Relaxed surfaces of NdTiGe (P4/nmm)

Miller indices refer to the conventional cell with roughly a = 4.1 Å, c = 7.8 Å. A slab's termination, or an adsorbate's site, needn't be the most stable one. Unless it was free, the lattice is the bulk crystal's, which may come from another functional.

A (001) slab (4 Ge, 4 Nd and 4 Ti atoms, net moment 1.3 μB), relaxed in PBEsol:
12
Lattice="4.0882 0 0 0 4.0882 0 0 0 28.702" pbc="T T F"
Nd 1.022 1.022 7.762
Ge 3.066 3.066 8.651
Ti 3.066 1.022 10.423
Ti 1.022 3.066 10.423
Ge 1.022 1.022 12.222
Nd 3.066 3.066 13.154
Nd 1.022 1.022 15.548
Ge 3.066 3.066 16.48
Ti 3.066 1.022 18.279
Ti 1.022 3.066 18.279
Ge 1.022 1.022 20.051
Nd 3.066 3.066 20.94
